Relaxed surfaces of Ta3In2C2 (P63/mmc)

Miller indices refer to the conventional cell with roughly a = 3.1 Å, c = 25.3 Å. A slab's termination, or an adsorbate's site, needn't be the most stable one. Unless it was free, the lattice is the bulk crystal's, which may come from another functional.

A (0001) slab (4 C, 4 In and 6 Ta atoms), relaxed in r2SCAN:
14
Lattice="3.1597 0 0 -1.5798 2.7363 0 0 0 37.298" pbc="T T F"
In 0 0 7.357
Ta 0 1.824 9.836
C 1.58 0.912 11.028
Ta 0 0 12.347
C 0 1.824 13.646
Ta 1.58 0.912 14.839
In 0 0 17.238
In 0 0 20.06
Ta 1.58 0.912 22.459
C 0 1.824 23.652
Ta 0 0 24.951
C 1.58 0.912 26.27
Ta 0 1.824 27.462
In 0 0 29.941
